Relaxed structures from a DFT study of interstitial N in a stack of monoclinic HfO2(001) between TaC(001) electrodes

They can include metastable forms and reference structures, such as a clean host or a free molecule. Learned potentials proposed many of the starting structures, and made any amorphous part.

A periodic cell (C65Hf60NO120Ta65), relaxed in r2SCAN:
311
Lattice="11.465 0 0 0.1213 11.555 0 0.0955 0.932 28.1631" pbc="T T T"
Ta 11.403 0.488 0.025
C 10.911 2.73 0.035
C 3.875 3.565 0.005
C 8.342 4.514 0.025
C 1.255 5.379 0.003
Ta 3.415 5.728 0.039
Ta 5.204 8.576 0.029
Ta 9.799 9.399 0.008
C 9.192 0.079 0.063
Ta 4.278 1.353 0.07
Ta 8.823 2.342 0.094
Ta 1.637 3.164 0.088
Ta 6.119 3.961 0.085
Ta 7.982 6.679 0.058
Ta 0.897 7.588 0.057
C 4.898 10.72 0.078
Ta 7.138 11.222 0.086
Ta 10.543 4.993 0.207
Ta 5.663 6.247 2.136
C 11.388 0.501 2.221
Ta 2.121 0.932 2.197
C 4.335 1.376 2.223
Ta 6.562 1.846 2.199
C 1.697 3.155 2.234
Ta 3.935 3.595 2.235
C 3.497 5.822 2.212
C 7.904 6.724 2.217
Ta 10.13 7.227 2.25
C 0.878 7.608 2.22
Ta 3.082 8.053 2.209
C 5.301 8.497 2.191
Ta 7.529 8.931 2.152
C 9.717 9.398 2.201
Ta 0.453 9.85 2.22
C 2.671 10.268 2.197
C 7.096 11.164 2.231
Ta 9.328 11.584 2.25
C 8.753 2.283 2.263
Ta 10.935 2.668 2.273
C 6.115 4.051 2.264
Ta 8.271 4.528 2.278
C 10.54 4.951 2.251
Ta 1.345 5.388 2.253
Ta 4.87 10.718 2.255
C 2.135 0.94 4.438
Ta 4.347 1.377 4.436
Ta 1.701 3.178 4.446
C 3.912 3.6 4.447
Ta 3.504 5.836 4.432
C 5.705 6.275 4.443
Ta 7.9 6.738 4.45
C 10.12 7.173 4.438
C 3.088 8.043 4.41
Ta 5.321 8.497 4.427
C 7.505 8.948 4.426
Ta 9.693 9.402 4.44
C 0.467 9.834 4.429
C 4.876 10.715 4.43
Ta 7.067 11.158 4.447
C 9.298 11.62 4.448
Ta 11.425 0.524 4.456
C 6.549 1.834 4.459
Ta 8.739 2.272 4.481
C 10.969 2.722 4.483
Ta 6.128 4.062 4.478
C 8.336 4.505 4.526
Ta 10.561 4.936 4.462
C 1.29 5.38 4.454
Ta 0.867 7.585 4.457
Ta 2.685 10.253 4.451
Ta 10.104 7.212 6.625
Ta 3.1 8.013 6.604
C 5.299 8.489 6.642
Ta 0.43 9.875 6.624
Ta 4.889 10.719 6.608
C 7.087 11.182 6.646
Ta 9.323 11.609 6.642
C 11.401 0.506 6.673
Ta 2.129 0.974 6.666
C 4.343 1.386 6.654
Ta 6.56 1.885 6.72
C 8.762 2.289 6.702
Ta 10.951 2.682 6.707
C 1.724 3.161 6.69
Ta 3.956 3.622 6.67
C 6.135 4.061 6.684
Ta 8.313 4.532 6.721
C 10.545 4.939 6.689
Ta 1.332 5.34 6.658
C 3.512 5.824 6.677
Ta 5.711 6.24 6.745
C 7.921 6.726 6.666
C 0.868 7.606 6.651
Ta 7.519 8.933 6.703
C 9.711 9.407 6.651
C 2.67 10.259 6.653
Ta 2.667 10.158 8.717
Ta 0.035 0.518 8.846
Ta 4.272 1.302 8.825
Ta 10.641 4.94 8.8
Ta 8.002 6.864 8.829
C 10.097 7.193 8.822
Ta 0.8 7.585 8.755
C 3.09 8.023 8.814
Ta 5.25 8.541 8.794
Ta 9.786 9.519 8.824
Ta 7.041 11.189 8.796
C 2.181 0.929 8.92
C 6.513 1.83 8.939
Ta 8.805 2.147 8.858
Ta 1.744 3.203 8.891
C 3.91 3.593 8.877
Ta 6.056 4.014 8.864
Ta 3.408 5.863 8.877
C 0.49 9.8 8.881
C 4.851 10.691 8.874
C 9.338 11.648 8.875
C 1.275 5.398 8.988
C 5.698 6.255 8.975
C 7.533 9.036 8.955
C 10.944 2.708 9.093
C 8.411 4.621 9.245
N 9.209 4.782 10.47
O 4.4 1.42 10.927
O 8.391 2.26 10.938
O 5.599 8.459 10.898
O 3.716 5.698 11.031
O 7.696 6.877 10.969
O 9.613 9.865 10.983
O 7.027 11.296 11.032
O 0.87 11.755 10.967
O 1.81 2.988 11.087
O 6.074 4.013 11.146
O 11.269 7.412 11.074
Hf 6.409 1.811 11.151
Hf 5.75 6.036 11.159
Hf 7.566 9.35 11.196
O 2.749 8.727 11.275
Hf 2.527 1.079 11.632
Hf 9.914 3.23 11.717
Hf 9.507 6.611 11.953
Hf 10.9 10.962 12.042
Hf 1.263 7.902 12.223
Hf 2.69 4.391 12.255
Hf 4.363 9.079 12.343
O 10.281 1.295 12.487
O 3.571 10.915 12.587
O 1.659 6.039 12.745
O 8.524 8.379 12.725
O 10.304 4.936 12.944
O 3.282 2.481 13.18
O 5.368 7.242 13.168
O 0.707 9.669 13.155
O 6.341 9.773 13.312
O 1.474 0.646 13.489
O 5.973 1.526 13.533
O 8.716 2.94 13.481
O 4.207 4.845 13.621
O 10.993 7.38 13.62
O 8.072 6.153 13.735
O 1.223 3.89 13.838
O 3.17 8.496 13.916
O 10.081 10.814 13.962
Hf 7.199 7.998 14.247
Hf 2.423 10.527 14.348
Hf 9.455 1.24 14.403
Hf 4.922 3.111 14.415
Hf 0.323 5.656 14.425
Hf 6.201 11.35 14.685
Hf 1.691 2.213 14.778
Hf 8.535 4.511 14.75
Hf 4.054 6.662 14.784
Hf 10.779 9.068 14.833
O 11.138 1.877 15.183
O 6.57 4.055 15.152
O 4.259 11.069 15.152
O 2.038 6.329 15.288
O 8.846 8.596 15.304
O 8.096 11.731 15.541
O 10.433 4.732 15.731
O 3.565 2.466 15.783
O 5.93 7.024 15.751
O 1.235 9.413 15.756
O 6.568 9.559 15.99
O 8.867 2.578 16.08
O 2.047 11.86 16.054
O 4.321 4.974 16.205
O 11.226 7.201 16.16
O 5.757 1.042 16.421
O 3.639 7.858 16.536
O 1.291 3.263 16.619
O 8.19 5.525 16.608
O 10.441 10.143 16.632
Hf 10.735 2.906 17.021
Hf 6.195 5.203 17.037
Hf 1.647 7.501 17.012
Hf 8.441 9.775 16.982
Hf 3.921 12.117 17.005
Hf 7.514 1.593 17.326
Hf 9.908 6.231 17.448
Hf 5.343 8.501 17.385
Hf 0.755 10.805 17.413
Hf 3.018 3.939 17.462
O 11.169 1.057 17.755
O 6.656 3.396 17.837
O 8.947 8.003 17.849
O 4.437 10.328 17.79
O 2.131 5.756 17.908
O 8.533 11.48 18.268
O 3.865 2.202 18.361
O 10.806 4.54 18.386
O 6.242 6.826 18.411
O 1.686 9.134 18.393
O 7.016 9.401 18.646
O 2.452 11.687 18.618
O 9.253 2.478 18.657
O 4.733 4.745 18.816
O 11.589 7.09 18.767
O 6.453 1.249 19.163
O 4.277 8.187 19.216
O 1.956 3.62 19.271
O 8.852 5.905 19.322
O 11.233 10.528 19.274
Hf 10.108 0.752 19.579
Hf 3.344 9.998 19.612
Hf 5.618 3.059 19.677
Hf 1.061 5.428 19.687
Hf 7.915 7.721 19.671
Hf 2.374 1.764 19.979
Hf 9.341 4.085 20.03
Hf 7.084 11.03 20.013
Hf 4.8 6.435 20.109
Hf 0.169 8.721 20.108
O 0.361 1.497 20.368
O 9.629 8.51 20.398
O 5.083 10.706 20.421
O 2.811 6.05 20.541
O 7.356 3.661 20.552
O 4.254 2.079 20.932
O 8.956 11.274 20.898
O 11.216 4.373 20.991
O 6.684 6.66 21.08
O 2.078 9.011 21.056
O 9.569 2.19 21.249
O 2.78 11.476 21.191
O 7.332 9.176 21.274
O 0.562 6.819 21.394
O 5.153 4.478 21.534
O 2 2.779 21.841
O 4.402 7.595 21.83
O 6.718 12.186 21.865
O 9.019 4.938 21.977
O 11.248 9.715 21.996
Hf 11.453 2.475 22.246
Hf 4.701 11.804 22.183
Hf 2.457 7.176 22.319
Hf 9.195 9.492 22.267
Hf 7.067 4.749 22.374
Hf 8.291 1.432 22.635
Hf 3.66 3.471 22.614
Hf 10.789 5.712 22.71
Hf 1.547 10.525 22.669
O 9.635 7.463 22.793
Hf 6.138 8.147 22.758
O 3.131 5.421 23.148
O 0.581 12.276 23.077
O 5.29 10.085 23.169
O 4.538 1.867 23.51
O 7.241 3.044 23.512
O 9.147 11.293 23.475
O 0.22 4.036 23.567
O 6.932 6.345 23.715
O 2.428 8.835 23.727
O 3.231 11.422 23.693
O 9.936 2.153 23.857
O 7.839 9.003 23.882
O 1.042 6.662 24.06
O 4.967 7.924 24.422
O 2.777 3.328 24.531
O 9.824 5.396 24.619
Hf 8.803 7.126 24.636
O 0.603 10.348 24.604
Hf 4.069 9.774 24.796
Hf 10.707 11.818 24.806
Hf 2.271 5.243 25.033
Hf 3.271 1.463 25.174
Hf 0.694 8.443 25.156
O 10.306 8.177 25.272
Hf 10.636 3.555 25.408
Hf 6.796 2.73 25.903
Hf 5.694 6.694 25.882
Hf 7.633 10.165 25.861
O 7.266 12.177 25.916
O 11.384 1.664 25.987
O 6.22 4.773 26.004
O 3.616 6.344 26
O 4.788 2.159 26.118
O 8.778 3.179 26.134
O 0.924 4.366 26.136
O 7.577 7.745 26.109
O 5.602 9.806 26.067
O 9.64 10.646 26.06
O 3.137 11.184 26.082
C 2.231 1.881 27.999
C 6.671 2.747 28.126
C 5.753 7.147 28.066
C 10.214 8.092 28.143
C 3.191 8.974 28.067
C 7.618 9.917 28.069
C 0.572 10.775 28.087
Ta 2.742 11.212 28.14

A periodic cell (C65Hf60NO120Ta65), relaxed in r2SCAN:
311
Lattice="11.465 0 0 0.1213 11.555 0 0.0955 0.932 28.1631" pbc="T T T"
Ta 11.417 0.461 0.012
C 10.923 2.706 0.021
Ta 3.429 5.715 0.025
Ta 7.993 6.658 0.041
Ta 0.913 7.577 0.049
Ta 5.221 8.565 0.018
C 9.206 0.057 0.053
Ta 4.293 1.331 0.058
Ta 8.838 2.329 0.075
Ta 1.661 3.138 0.063
Ta 6.134 3.938 0.067
C 4.913 10.698 0.079
Ta 7.16 11.21 0.076
Ta 10.559 4.98 0.179
Ta 5.678 6.229 2.123
C 11.407 0.476 2.209
Ta 2.142 0.901 2.181
C 4.355 1.353 2.215
Ta 6.574 1.819 2.19
C 8.774 2.258 2.234
C 1.715 3.134 2.208
Ta 3.953 3.571 2.22
C 6.131 4.028 2.233
Ta 8.286 4.512 2.25
C 10.56 4.932 2.207
Ta 1.369 5.37 2.241
C 3.517 5.802 2.199
C 7.924 6.708 2.194
Ta 10.152 7.218 2.236
C 0.9 7.588 2.21
Ta 3.104 8.042 2.201
C 5.319 8.477 2.193
Ta 7.538 8.909 2.15
C 9.736 9.372 2.199
Ta 0.475 9.831 2.216
C 2.691 10.247 2.199
C 7.115 11.14 2.227
Ta 9.348 11.545 2.237
Ta 10.966 2.638 2.26
Ta 4.892 10.696 2.251
Ta 11.433 0.477 4.445
C 2.158 0.913 4.422
Ta 4.377 1.357 4.428
C 6.573 1.808 4.44
Ta 8.756 2.25 4.444
C 10.988 2.696 4.439
Ta 1.722 3.139 4.43
C 3.94 3.578 4.428
Ta 6.157 4.045 4.432
C 8.363 4.481 4.43
Ta 10.567 4.931 4.4
C 1.311 5.36 4.434
Ta 3.54 5.813 4.423
C 5.731 6.252 4.427
Ta 7.92 6.706 4.414
C 10.149 7.143 4.437
Ta 0.9 7.576 4.449
C 3.112 8.02 4.412
Ta 5.336 8.465 4.442
C 7.533 8.919 4.436
C 0.491 9.809 4.426
Ta 2.695 10.236 4.45
C 4.902 10.69 4.438
Ta 7.111 11.13 4.447
C 9.326 11.593 4.444
Ta 9.733 9.362 4.457
C 4.368 1.355 6.648
Ta 11.025 2.697 6.63
Ta 3.921 3.611 6.638
C 6.15 4.031 6.649
Ta 8.387 4.475 6.607
C 10.58 4.918 6.639
Ta 1.324 5.33 6.633
Ta 10.13 7.128 6.649
Ta 3.133 7.969 6.617
Ta 0.448 9.817 6.629
Ta 4.956 10.665 6.627
C 7.13 11.147 6.648
C 11.433 0.473 6.662
Ta 2.192 0.951 6.651
Ta 6.545 1.801 6.689
C 8.792 2.259 6.671
C 1.749 3.133 6.657
C 3.531 5.798 6.668
Ta 5.744 6.259 6.72
C 7.948 6.695 6.659
C 0.892 7.578 6.657
C 5.339 8.466 6.656
Ta 7.562 8.942 6.729
C 9.747 9.37 6.668
C 2.702 10.23 6.661
Ta 9.326 11.593 6.651
Ta 2.701 10.123 8.73
Ta 0.049 0.495 8.815
Ta 4.304 1.271 8.825
Ta 8.873 2.272 8.828
C 3.952 3.576 8.83
Ta 6.09 3.973 8.807
C 8.373 4.477 8.781
Ta 0.849 7.557 8.812
C 3.116 7.986 8.829
Ta 5.343 8.527 8.815
Ta 9.795 9.505 8.83
Ta 7.116 11.253 8.811
C 2.214 0.903 8.897
C 6.556 1.839 8.929
C 11.013 2.67 8.947
Ta 1.767 3.17 8.857
Ta 10.621 4.863 8.942
C 1.329 5.357 8.915
Ta 3.471 5.838 8.872
Ta 8.039 6.575 8.856
C 10.113 7.122 8.881
C 0.522 9.791 8.862
C 4.902 10.668 8.907
C 9.379 11.644 8.89
C 5.755 6.218 8.984
C 7.585 8.989 8.991
O 4.442 1.445 10.926
O 8.44 2.482 10.922
N 10.501 4.919 10.912
O 7.904 6.423 10.948
O 0.169 7.61 10.921
O 1.886 3.011 11.013
O 3.754 5.657 11.024
O 5.72 8.389 10.956
O 9.677 9.833 11.049
O 0.877 11.822 10.956
O 6.098 4.003 11.12
O 7.133 11.389 11.052
Hf 6.441 1.871 11.162
Hf 5.827 6.026 11.176
O 2.853 8.83 11.233
Hf 7.615 9.445 11.226
Hf 2.552 1.115 11.643
Hf 9.861 6.675 11.684
Hf 9.86 3.314 11.989
Hf 10.927 11.041 12.057
Hf 2.652 4.429 12.247
Hf 1.454 8.004 12.307
Hf 4.44 9.13 12.361
O 10.326 1.394 12.566
O 8.376 8.227 12.647
O 3.579 10.971 12.616
O 1.648 6.074 12.772
O 0.714 9.751 13.145
O 3.207 2.531 13.183
O 5.265 7.313 13.214
O 9.924 5.114 13.302
O 6.326 9.859 13.282
O 1.443 0.69 13.487
O 5.929 1.553 13.524
O 11.033 7.459 13.494
O 8.587 2.915 13.597
O 4.166 4.861 13.644
O 1.029 3.899 13.768
O 3.106 8.547 13.863
O 10.032 10.842 13.937
O 7.6 6.084 13.975
Hf 7.152 7.968 14.242
Hf 4.895 3.124 14.434
Hf 0.226 5.709 14.427
Hf 2.405 10.587 14.351
Hf 9.416 1.251 14.475
Hf 6.17 11.378 14.698
Hf 1.63 2.272 14.769
Hf 8.47 4.575 14.828
Hf 4.002 6.682 14.821
Hf 10.746 9.1 14.813
O 11.104 1.891 15.23
O 4.234 11.091 15.174
O 6.491 3.979 15.287
O 1.973 6.361 15.294
O 8.814 8.639 15.264
O 8.057 11.746 15.566
O 1.195 9.449 15.746
O 3.514 2.5 15.781
O 10.415 4.775 15.843
O 5.834 7.073 15.83
O 6.523 9.597 16.003
O 8.85 2.584 16.144
O 11.156 7.248 16.109
O 2.011 11.901 16.054
O 4.253 5.028 16.238
O 5.716 1.085 16.43
O 3.561 7.929 16.529
O 1.256 3.311 16.613
O 10.402 10.191 16.605
O 8.141 5.539 16.691
Hf 3.761 0.595 17.012
Hf 1.593 7.533 17.002
Hf 8.401 9.798 16.97
Hf 10.704 2.941 17.061
Hf 6.136 5.216 17.072
Hf 7.464 1.626 17.355
Hf 5.3 8.524 17.39
Hf 0.717 10.835 17.409
Hf 2.973 3.967 17.474
Hf 9.883 6.247 17.473
O 11.147 1.083 17.782
O 8.909 8.026 17.84
O 4.398 10.362 17.801
O 6.64 3.427 17.91
O 2.085 5.788 17.915
O 8.494 11.502 18.279
O 3.828 2.23 18.37
O 10.785 4.562 18.443
O 6.206 6.852 18.45
O 1.642 9.162 18.394
O 6.979 9.421 18.648
O 2.413 11.713 18.623
O 9.229 2.501 18.695
O 4.699 4.766 18.835
O 11.546 7.118 18.751
O 6.411 1.263 19.187
O 4.228 8.203 19.217
O 1.915 3.641 19.282
O 11.188 10.544 19.269
O 8.833 5.931 19.356
Hf 10.078 0.771 19.591
Hf 3.311 10.021 19.609
Hf 5.591 3.081 19.707
Hf 1.024 5.45 19.69
Hf 7.88 7.739 19.671
Hf 2.344 1.782 19.986
Hf 7.054 11.041 20.015
Hf 9.315 4.105 20.06
Hf 4.772 6.462 20.116
Hf 11.604 8.745 20.103
O 0.335 1.504 20.385
O 9.601 8.532 20.398
O 5.055 10.713 20.429
O 2.785 6.065 20.545
O 7.334 3.661 20.593
O 4.222 2.085 20.945
O 8.923 11.295 20.915
O 11.195 4.385 21.02
O 6.659 6.671 21.104
O 2.048 9.023 21.058
O 2.752 11.487 21.195
O 9.549 2.201 21.268
O 7.306 9.186 21.277
O 0.532 6.833 21.388
O 5.131 4.48 21.552
O 4.376 7.614 21.837
O 1.976 2.788 21.853
O 6.69 12.196 21.879
O 8.995 4.943 22.012
O 11.223 9.73 21.998
Hf 4.676 11.81 22.187
Hf 11.432 2.48 22.256
Hf 2.432 7.185 22.312
Hf 9.174 9.498 22.265
Hf 7.043 4.748 22.396
Hf 8.271 1.425 22.638
Hf 3.638 3.475 22.624
Hf 10.78 5.715 22.718
Hf 1.531 10.529 22.669
O 9.619 7.466 22.792
Hf 6.121 8.151 22.757
O 3.107 5.429 23.148
O 0.562 12.277 23.083
O 5.274 10.09 23.174
O 4.517 1.869 23.518
O 7.221 3.038 23.544
O 9.124 11.292 23.488
O 0.214 4.04 23.582
O 6.911 6.347 23.738
O 2.413 8.838 23.73
O 3.211 11.423 23.7
O 9.923 2.154 23.864
O 7.823 9.004 23.883
O 1.022 6.668 24.056
O 4.953 7.923 24.426
O 2.778 3.338 24.548
O 9.818 5.395 24.635
Hf 8.798 7.122 24.633
O 0.594 10.352 24.608
Hf 4.06 9.771 24.797
Hf 10.698 11.82 24.802
Hf 2.261 5.252 25.032
Hf 3.258 1.463 25.184
Hf 0.683 8.446 25.152
O 10.295 8.18 25.266
Hf 10.635 3.552 25.408
Hf 7.636 10.154 25.843
Hf 6.798 2.716 25.87
Hf 5.699 6.68 25.862
O 7.273 12.164 25.91
O 11.393 1.656 25.982
O 6.221 4.755 25.989
O 3.626 6.331 25.995
O 4.796 2.135 26.116
O 8.778 3.153 26.126
O 0.926 4.357 26.139
O 7.574 7.746 26.104
O 5.605 9.8 26.066
O 9.643 10.632 26.06
O 3.142 11.176 26.086
C 2.25 1.864 27.978
C 6.684 2.725 28.114
C 8.459 5.429 28.143
C 5.765 7.129 28.055
C 10.233 8.079 28.132
C 3.208 8.955 28.059
C 7.632 9.901 28.064
C 0.587 10.756 28.081
Ta 2.76 11.194 28.139
C 3.983 4.477 28.154
C 1.369 6.294 28.152
Ta 9.908 10.308 28.155

A periodic cell (C65Hf60NO120Ta65), relaxed in r2SCAN:
311
Lattice="11.465 0 0 0.1213 11.555 0 0.0955 0.932 28.1631" pbc="T T T"
C 9.18 0.082 0.045
Ta 11.386 0.487 0.01
C 10.898 2.733 0.007
Ta 3.404 5.741 0.02
Ta 7.963 6.679 0.037
Ta 5.197 8.592 0.014
Ta 4.267 1.355 0.059
Ta 8.809 2.351 0.068
Ta 1.63 3.166 0.062
Ta 6.111 3.955 0.065
Ta 0.885 7.604 0.053
C 4.885 10.723 0.074
Ta 7.133 11.233 0.07
Ta 10.53 5.008 0.175
Ta 5.652 6.257 2.12
Ta 7.509 8.94 2.144
C 11.377 0.507 2.209
Ta 2.111 0.938 2.196
C 4.324 1.383 2.213
Ta 6.548 1.85 2.183
C 8.746 2.288 2.229
Ta 10.942 2.669 2.235
C 1.687 3.162 2.219
Ta 3.914 3.602 2.222
C 6.099 4.057 2.231
Ta 8.261 4.531 2.246
C 10.529 4.96 2.206
Ta 1.335 5.389 2.238
C 3.486 5.83 2.194
C 7.891 6.735 2.191
Ta 10.113 7.243 2.235
C 0.869 7.616 2.197
Ta 3.077 8.066 2.198
C 5.289 8.505 2.188
C 9.705 9.405 2.19
Ta 0.444 9.869 2.217
C 2.662 10.277 2.192
Ta 4.864 10.725 2.247
C 7.086 11.17 2.22
Ta 9.314 11.585 2.235
Ta 11.398 0.526 4.449
C 2.125 0.95 4.429
Ta 4.342 1.392 4.426
C 6.536 1.842 4.435
Ta 8.732 2.292 4.436
Ta 1.681 3.173 4.438
C 3.903 3.611 4.434
Ta 6.118 4.074 4.433
C 8.328 4.515 4.428
Ta 10.533 4.95 4.397
C 1.274 5.392 4.434
Ta 3.504 5.843 4.423
C 5.695 6.286 4.422
Ta 7.883 6.738 4.411
C 10.113 7.175 4.422
Ta 0.87 7.611 4.415
C 3.076 8.054 4.404
Ta 5.302 8.499 4.437
C 7.499 8.952 4.426
Ta 9.697 9.396 4.435
C 0.458 9.845 4.412
Ta 2.665 10.274 4.445
C 4.869 10.727 4.434
Ta 7.074 11.166 4.437
C 9.293 11.629 4.436
C 10.955 2.733 4.452
C 8.745 2.3 6.639
Ta 3.887 3.649 6.648
C 6.108 4.069 6.648
Ta 8.336 4.521 6.607
C 10.536 4.964 6.643
Ta 1.288 5.374 6.635
Ta 10.102 7.165 6.613
C 0.859 7.62 6.632
Ta 3.103 8.003 6.602
Ta 0.415 9.84 6.599
C 2.67 10.277 6.647
Ta 4.925 10.708 6.62
C 7.093 11.183 6.639
Ta 9.285 11.633 6.636
C 11.393 0.511 6.661
Ta 2.15 1.003 6.653
C 4.332 1.396 6.66
Ta 6.531 1.839 6.69
Ta 10.955 2.745 6.713
C 1.701 3.178 6.675
C 3.49 5.834 6.665
Ta 5.692 6.3 6.715
C 7.906 6.737 6.656
C 5.301 8.506 6.655
Ta 7.516 8.977 6.715
C 9.709 9.407 6.652
Ta 2.669 10.196 8.7
Ta 11.46 0.471 8.801
Ta 8.754 2.316 8.809
Ta 6.075 4.022 8.808
C 8.299 4.532 8.774
C 10.078 7.191 8.828
Ta 0.842 7.625 8.848
C 3.07 8.039 8.818
Ta 5.289 8.562 8.816
Ta 9.767 9.475 8.815
C 0.485 9.851 8.819
Ta 7.098 11.274 8.806
C 9.333 11.663 8.843
C 2.181 0.954 8.907
Ta 4.281 1.329 8.862
C 6.528 1.872 8.947
Ta 1.716 3.203 8.857
C 3.882 3.608 8.851
Ta 10.535 5.033 8.939
C 1.279 5.412 8.905
Ta 3.428 5.867 8.874
Ta 7.966 6.656 8.855
C 4.864 10.705 8.893
C 10.941 2.73 9.017
C 5.698 6.256 8.979
C 7.55 9.016 8.975
O 0.341 7.752 10.788
O 4.46 1.482 10.933
O 8.579 2.421 10.888
N 10.322 4.942 10.935
O 5.72 8.422 10.941
O 3.682 5.648 11.016
O 7.771 6.43 10.954
O 9.66 9.871 11.001
O 7.12 11.398 11.042
O 0.899 11.783 10.968
O 6.092 4.017 11.118
Hf 6.57 1.928 11.184
O 1.537 2.99 11.154
Hf 10.562 2.961 11.187
Hf 5.739 6.036 11.201
Hf 7.623 9.461 11.21
O 2.928 8.687 11.299
Hf 2.59 1.064 11.675
Hf 10.952 10.966 12.074
Hf 9.409 6.35 12.229
Hf 2.606 4.395 12.261
Hf 1.433 7.931 12.29
Hf 4.471 9.106 12.388
O 10.336 1.309 12.539
O 8.4 8.255 12.636
O 3.581 10.935 12.582
O 1.559 6.001 12.742
O 3.233 2.502 13.136
O 5.358 7.232 13.169
O 0.754 9.674 13.185
O 6.383 9.815 13.317
O 1.488 0.639 13.512
O 5.888 1.515 13.535
O 10.099 4.865 13.474
O 10.95 7.374 13.496
O 4.157 4.858 13.607
O 8.403 2.719 13.666
O 7.932 6.068 13.782
O 1.235 3.92 13.938
O 3.223 8.524 13.933
O 10.053 10.764 13.936
Hf 7.189 7.959 14.249
Hf 9.448 1.238 14.416
Hf 4.907 3.123 14.395
Hf 2.442 10.528 14.378
Hf 0.259 5.657 14.486
Hf 6.217 11.379 14.708
Hf 1.667 2.209 14.812
Hf 8.568 4.359 14.801
Hf 4.047 6.65 14.814
Hf 10.786 9.048 14.818
O 11.136 1.914 15.218
O 6.5 4.047 15.206
O 4.274 11.064 15.164
O 2.033 6.392 15.269
O 8.846 8.588 15.261
O 8.106 11.717 15.578
O 3.58 2.454 15.772
O 5.919 7.023 15.768
O 1.244 9.396 15.765
O 10.496 4.712 15.944
O 6.57 9.544 15.997
O 11.2 7.198 16.118
O 2.051 11.841 16.071
O 8.898 2.579 16.176
O 4.286 5 16.227
O 5.77 1.018 16.463
O 8.188 5.497 16.627
O 3.634 7.856 16.568
O 10.447 10.122 16.616
O 1.328 3.187 16.7
Hf 6.201 5.179 17.029
Hf 1.642 7.496 17.006
Hf 8.444 9.761 16.969
Hf 3.929 12.111 17.017
Hf 10.763 2.896 17.09
Hf 7.528 1.577 17.358
Hf 5.353 8.492 17.392
Hf 0.754 10.785 17.422
Hf 3.036 3.931 17.486
Hf 9.911 6.185 17.47
O 11.164 1.013 17.782
O 8.939 7.98 17.832
O 4.438 10.321 17.8
O 6.665 3.384 17.873
O 2.098 5.732 17.896
O 8.541 11.454 18.29
O 3.879 2.187 18.377
O 6.244 6.816 18.424
O 1.69 9.12 18.405
O 10.827 4.515 18.49
O 7.021 9.389 18.65
O 2.454 11.679 18.629
O 9.267 2.456 18.714
O 4.734 4.733 18.83
O 11.583 7.082 18.756
O 6.469 1.237 19.194
O 4.289 8.184 19.232
O 1.991 3.624 19.319
O 8.85 5.881 19.341
O 11.235 10.502 19.287
Hf 10.118 0.727 19.601
Hf 3.35 9.988 19.612
Hf 5.629 3.049 19.69
Hf 1.055 5.413 19.693
Hf 7.919 7.703 19.661
Hf 2.381 1.75 19.989
Hf 7.094 11.009 20.016
Hf 9.354 4.066 20.07
Hf 4.809 6.428 20.106
Hf 0.173 8.699 20.108
O 0.368 1.49 20.384
O 9.632 8.493 20.402
O 5.09 10.698 20.428
O 2.815 6.063 20.531
O 7.363 3.636 20.591
O 4.261 2.067 20.946
O 8.96 11.255 20.918
O 11.231 4.36 21.043
O 6.692 6.643 21.095
O 2.08 8.999 21.063
O 2.784 11.461 21.197
O 9.581 2.172 21.282
O 7.334 9.159 21.276
O 0.56 6.809 21.393
O 5.157 4.47 21.544
O 4.41 7.586 21.837
O 2.009 2.749 21.868
O 6.725 12.173 21.883
O 9.023 4.925 22.012
O 11.25 9.701 22.005
Hf 4.71 11.794 22.181
Hf 11.462 2.468 22.265
Hf 2.464 7.169 22.305
Hf 9.2 9.481 22.264
Hf 7.067 4.746 22.383
Hf 8.29 1.422 22.65
Hf 3.67 3.458 22.614
Hf 10.803 5.702 22.728
Hf 1.55 10.512 22.665
O 9.638 7.449 22.803
Hf 6.145 8.138 22.752
O 3.128 5.409 23.139
O 0.581 12.259 23.09
O 5.296 10.077 23.174
O 4.552 1.856 23.52
O 7.234 3.037 23.546
O 9.147 11.285 23.489
O 0.235 4.026 23.598
O 6.93 6.343 23.733
O 2.429 8.826 23.729
O 3.236 11.413 23.692
O 9.942 2.146 23.876
O 7.844 9 23.884
O 1.039 6.653 24.057
O 4.965 7.923 24.419
O 2.792 3.323 24.534
O 9.836 5.392 24.644
Hf 8.809 7.119 24.642
O 0.607 10.335 24.61
Hf 4.066 9.768 24.788
Hf 10.714 11.807 24.804
Hf 2.272 5.234 25.02
Hf 3.276 1.456 25.161
Hf 0.7 8.432 25.152
O 10.312 8.174 25.275
Hf 10.639 3.548 25.42
Hf 7.629 10.166 25.834
Hf 6.787 2.73 25.856
Hf 5.691 6.691 25.863
O 7.258 12.176 25.897
O 11.389 1.651 25.994
O 6.201 4.764 25.984
O 3.61 6.348 25.988
O 4.785 2.153 26.122
O 8.765 3.17 26.12
O 0.949 4.34 26.14
O 7.567 7.757 26.099
O 5.597 9.81 26.067
O 9.633 10.638 26.06
O 3.129 11.184 26.08
C 2.224 1.886 28
C 6.659 2.747 28.109
C 8.429 5.454 28.137
C 1.34 6.319 28.143
C 5.739 7.151 28.053
C 10.206 8.105 28.13
C 3.183 8.98 28.056
C 7.608 9.926 28.058
C 0.562 10.78 28.081
Ta 2.734 11.217 28.132
C 3.957 4.501 28.155
Ta 9.879 10.334 28.158
